Relaxed structures: Pnma BaI2(100) on Cmcm Ta3N5(110)

1 cell of BaI2(100) on 1 of Ta3N5(110), with [010] along [1-10]; the film is strained by +3.6% and −4.0% in the plane and +0.5% along its normal. The learned potential PET-MAD placed the film on the substrate, for up to three pairs of terminations. DFT then relaxed up to 6 Å on each side of the interface, with the rest of the substrate held and the rest of the film rigid, and the same atoms of each slab alone.

The interface (10 Ba, 20 I, 70 N and 42 Ta atoms), relaxed in r2SCAN+rVV10:
142
Lattice="5.4743 0 0 0 10.272 0 0 0 60.48" pbc="T T F"
N 0.017 5.902 6.775
N 0.022 9.509 6.777
N 0.725 2.568 7.078
Ta 0.86 7.705 7.311
Ta 1.366 0.642 7.496
Ta 1.364 4.5 7.496
N 2.422 6.398 7.618
N 2.427 9.009 7.614
N 3.302 1.212 7.978
N 3.303 3.927 7.973
Ta 4.069 5.758 8.254
Ta 4.071 9.65 8.256
Ta 4.644 2.568 8.531
N 5.16 7.705 8.802
N 0.367 0.751 9.064
N 0.366 4.384 9.063
N 3.914 5.898 10.369
N 3.913 9.512 10.369
N 4.569 2.568 10.625
Ta 4.955 7.702 10.828
Ta 0.092 0.607 11.056
Ta 0.092 4.526 11.056
N 0.919 6.36 11.409
N 0.922 9.046 11.41
N 1.83 1.224 11.676
N 1.83 3.912 11.676
Ta 2.659 5.753 11.99
Ta 2.659 9.655 11.99
Ta 3.265 2.568 12.219
N 3.649 7.704 12.365
N 4.333 0.757 12.623
N 4.333 4.379 12.623
N 2.53 5.893 14.012
N 2.53 9.515 14.012
N 3.214 2.568 14.271
Ta 3.597 7.704 14.416
Ta 4.203 0.617 14.645
Ta 4.203 4.519 14.645
N 5.033 6.36 14.959
N 5.033 9.048 14.959
N 0.459 1.224 15.3
N 0.459 3.912 15.3
Ta 1.289 5.753 15.614
Ta 1.289 9.655 15.614
Ta 1.895 2.568 15.843
N 2.278 7.704 15.988
N 2.962 0.757 16.247
N 2.962 4.379 16.247
N 1.159 5.893 17.636
N 1.159 9.515 17.636
N 1.843 2.568 17.894
Ta 2.226 7.704 18.039
Ta 2.832 0.617 18.269
Ta 2.832 4.519 18.269
N 3.662 6.36 18.582
N 3.662 9.048 18.582
N 4.563 1.224 18.923
N 4.563 3.912 18.923
Ta 5.392 5.753 19.237
Ta 5.392 9.655 19.237
Ta 0.524 2.568 19.466
N 0.907 7.704 19.611
N 1.591 0.757 19.87
N 1.591 4.379 19.87
N 5.263 5.893 21.259
N 5.263 9.515 21.259
N 0.472 2.568 21.518
Ta 0.856 7.704 21.663
Ta 1.462 0.617 21.892
Ta 1.462 4.519 21.892
N 2.291 6.36 22.206
N 2.291 9.048 22.206
N 3.192 1.224 22.547
N 3.192 3.912 22.547
Ta 4.021 5.753 22.86
Ta 4.021 9.655 22.86
Ta 4.627 2.568 23.09
N 5.011 7.704 23.235
N 0.221 0.757 23.493
N 0.221 4.379 23.493
N 3.892 5.893 24.882
N 3.892 9.515 24.882
N 4.576 2.568 25.141
Ta 4.959 7.704 25.286
Ta 0.091 0.617 25.515
Ta 0.091 4.519 25.515
N 0.915 6.357 25.802
N 0.918 9.049 25.823
N 1.825 1.225 26.135
N 1.824 3.905 26.118
Ta 2.65 5.734 26.42
Ta 2.657 9.662 26.467
Ta 3.266 2.557 26.696
N 3.632 7.704 26.867
N 4.317 0.763 27.144
N 4.313 4.377 27.131
N 2.447 5.858 28.413
N 2.438 9.551 28.481
N 3.098 2.557 28.727
Ta 3.588 7.709 28.95
Ta 4.17 0.614 29.235
Ta 4.184 4.534 29.197
N 4.976 9.067 29.456
N 4.939 6.342 29.568
N 0.406 3.871 29.693
N 0.386 1.226 29.841
Ta 1.411 5.768 29.957
Ta 1.357 9.642 30.051
Ta 1.906 2.598 30.233
N 2.121 7.655 30.361
N 2.764 4.403 30.741
N 2.804 0.782 30.82
I 0.298 9.044 32.783
I 0.383 2.803 32.982
Ba 3.076 0.73 33.722
Ba 0.409 5.871 34.417
I 3.14 7.771 35.17
I 3.177 3.727 36.012
I 0.43 0.324 36.68
I 0.42 6.491 37.712
Ba 0.419 3.24 38.667
Ba 3.155 8.375 38.702
I 3.157 1.353 39.657
I 3.157 5.442 40.682
I 0.418 8.91 41.149
I 0.416 2.729 42.182
Ba 0.418 5.981 43.133
Ba 3.154 0.845 43.171
I 3.155 7.865 44.122
I 3.154 3.776 45.158
I 0.418 0.309 45.619
I 0.42 6.491 46.648
Ba 0.419 3.24 47.603
Ba 3.155 8.375 47.638
I 3.157 1.353 48.593
I 3.153 5.506 49.673
I 0.417 8.89 50.233
I 0.413 2.67 51.107
Ba 3.151 0.829 51.98
Ba 0.411 5.926 52.291
I 3.15 8.011 53.501
I 3.153 3.952 53.768

The strained slab of Pnma BaI2(100) alone (10 Ba and 20 I atoms), relaxed in r2SCAN+rVV10:
30
Lattice="5.4743 0 0 0 10.272 0 0 0 34.56" pbc="T T F"
I 0.433 9.079 6.669
I 0.437 2.917 6.962
Ba 3.172 0.805 8.13
Ba 0.431 5.997 8.45
I 3.169 7.827 9.329
I 3.174 3.772 10.217
I 0.435 0.372 10.772
I 0.435 6.511 11.839
Ba 0.434 3.26 12.794
Ba 3.171 8.395 12.829
I 3.173 1.373 13.784
I 3.173 5.462 14.809
I 0.433 8.93 15.276
I 0.431 2.75 16.309
Ba 3.17 0.865 17.298
Ba 0.434 6.001 17.26
I 3.17 7.885 18.249
I 3.169 3.797 19.285
I 0.433 0.329 19.746
I 0.435 6.511 20.775
Ba 0.434 3.26 21.73
Ba 3.171 8.395 21.765
I 3.173 1.373 22.72
I 3.169 5.526 23.8
I 0.433 8.911 24.36
I 0.428 2.69 25.234
Ba 3.166 0.85 26.107
Ba 0.426 5.947 26.418
I 3.166 8.031 27.628
I 3.169 3.972 27.895

The interface (10 Ba, 20 I, 70 N and 42 Ta atoms), relaxed in r2SCAN+rVV10:
142
Lattice="5.4743 0 0 0 10.272 0 0 0 61.44" pbc="T T F"
N 0.017 5.902 6.761
N 0.022 9.509 6.764
N 0.725 2.568 7.065
Ta 0.86 7.705 7.298
Ta 1.366 0.642 7.483
Ta 1.364 4.5 7.482
N 2.422 6.398 7.605
N 2.427 9.009 7.6
N 3.302 1.212 7.965
N 3.303 3.927 7.96
Ta 4.069 5.758 8.241
Ta 4.071 9.65 8.242
Ta 4.644 2.568 8.517
N 5.16 7.705 8.789
N 0.366 4.384 9.05
N 0.367 0.751 9.051
N 3.914 5.898 10.356
N 3.913 9.512 10.355
N 4.569 2.568 10.611
Ta 4.955 7.702 10.815
Ta 0.092 0.607 11.043
Ta 0.092 4.526 11.043
N 0.919 6.36 11.396
N 0.922 9.046 11.396
N 1.83 1.224 11.663
N 1.83 3.912 11.663
Ta 2.659 5.753 11.977
Ta 2.659 9.655 11.977
Ta 3.265 2.568 12.206
N 3.649 7.704 12.351
N 4.333 0.757 12.61
N 4.333 4.379 12.61
N 2.53 5.893 13.999
N 2.53 9.515 13.999
N 3.214 2.568 14.258
Ta 3.597 7.704 14.403
Ta 4.203 0.617 14.632
Ta 4.203 4.519 14.632
N 5.033 6.36 14.946
N 5.033 9.048 14.946
N 0.459 1.224 15.286
N 0.459 3.912 15.286
Ta 1.289 5.753 15.6
Ta 1.289 9.655 15.6
Ta 1.895 2.568 15.829
N 2.278 7.704 15.975
N 2.962 0.757 16.233
N 2.962 4.379 16.233
N 1.159 5.893 17.622
N 1.159 9.515 17.622
N 1.843 2.568 17.881
Ta 2.226 7.704 18.026
Ta 2.832 0.617 18.255
Ta 2.832 4.519 18.255
N 3.662 6.36 18.569
N 3.662 9.048 18.569
N 4.563 1.224 18.91
N 4.563 3.912 18.91
Ta 5.392 5.753 19.224
Ta 5.392 9.655 19.224
Ta 0.524 2.568 19.453
N 0.907 7.704 19.598
N 1.591 0.757 19.857
N 1.591 4.379 19.857
N 5.263 5.893 21.246
N 5.263 9.515 21.246
N 0.472 2.568 21.504
Ta 0.856 7.704 21.649
Ta 1.462 0.617 21.879
Ta 1.462 4.519 21.879
N 2.291 6.36 22.192
N 2.291 9.048 22.192
N 3.192 1.224 22.533
N 3.192 3.912 22.533
Ta 4.021 5.753 22.847
Ta 4.021 9.655 22.847
Ta 4.627 2.568 23.076
N 5.011 7.704 23.221
N 0.221 0.757 23.48
N 0.221 4.379 23.48
N 3.892 5.893 24.869
N 3.892 9.515 24.869
N 4.576 2.568 25.128
Ta 4.959 7.704 25.273
Ta 0.091 0.617 25.502
Ta 0.091 4.519 25.502
N 0.918 6.358 25.793
N 0.92 9.05 25.794
N 1.83 1.225 26.105
N 1.822 3.908 26.119
Ta 2.649 5.736 26.431
Ta 2.654 9.668 26.424
Ta 3.267 2.558 26.678
N 3.639 7.711 26.86
N 4.329 0.763 27.139
N 4.31 4.368 27.119
N 2.411 5.882 28.431
N 2.412 9.54 28.426
N 3.068 2.558 28.702
Ta 3.593 7.7 28.93
Ta 4.192 0.608 29.241
Ta 4.179 4.529 29.184
N 4.957 6.341 29.436
N 4.955 9.056 29.498
N 0.383 3.873 29.782
N 0.355 1.248 29.937
Ta 1.382 5.763 30.005
Ta 1.412 9.618 29.994
Ta 1.926 2.578 30.225
N 2.103 7.714 30.402
N 2.783 0.736 30.732
N 2.778 4.391 30.703
I 5.242 5.894 32.777
I 2.065 2.755 33.558
Ba 2.462 6.143 34.686
Ba 4.804 1.386 34.916
I 5.042 8.415 35.655
I 4.925 4.27 36.784
I 2.191 0.775 37.3
I 2.227 6.974 38.23
Ba 2.226 3.723 39.185
Ba 4.963 8.858 39.221
I 4.965 1.837 40.175
I 4.964 5.925 41.201
I 2.225 9.393 41.668
I 2.223 3.213 42.701
Ba 4.962 1.328 43.69
Ba 2.226 6.464 43.651
I 4.962 8.348 44.641
I 4.961 4.26 45.677
I 2.225 0.792 46.137
I 2.227 6.974 47.166
Ba 2.226 3.723 48.121
Ba 4.963 8.858 48.157
I 4.965 1.837 49.111
I 4.967 5.91 50.036
I 2.227 9.449 50.551
I 2.225 3.243 51.738
Ba 2.23 6.547 52.319
Ba 4.971 0.913 52.703
I 4.97 7.774 53.927
I 2.234 0.711 54.728

The strained slab of Pnma BaI2(100) alone (10 Ba and 20 I atoms), relaxed in r2SCAN+rVV10:
30
Lattice="5.4743 0 0 0 10.272 0 0 0 35.84" pbc="T T F"
I 4.958 5.587 6.879
I 2.225 2.517 7.67
Ba 2.22 5.931 8.872
Ba 4.963 1.36 9.273
I 4.963 8.303 9.791
I 4.966 4.251 11.052
I 2.227 0.679 11.565
I 2.229 6.901 12.458
Ba 2.228 3.65 13.412
Ba 4.964 8.786 13.448
I 4.966 1.764 14.402
I 4.966 5.853 15.428
I 2.227 9.321 15.895
I 2.225 3.14 16.928
Ba 4.963 1.255 17.917
Ba 2.228 6.391 17.879
I 4.964 8.276 18.868
I 4.963 4.187 19.904
I 2.227 0.719 20.365
I 2.229 6.901 21.394
Ba 2.228 3.65 22.349
Ba 4.964 8.786 22.384
I 4.966 1.764 23.339
I 4.968 5.837 24.263
I 2.228 9.376 24.779
I 2.227 3.171 25.966
Ba 2.232 6.474 26.546
Ba 4.972 0.841 26.93
I 4.971 7.702 28.154
I 2.236 0.638 28.955
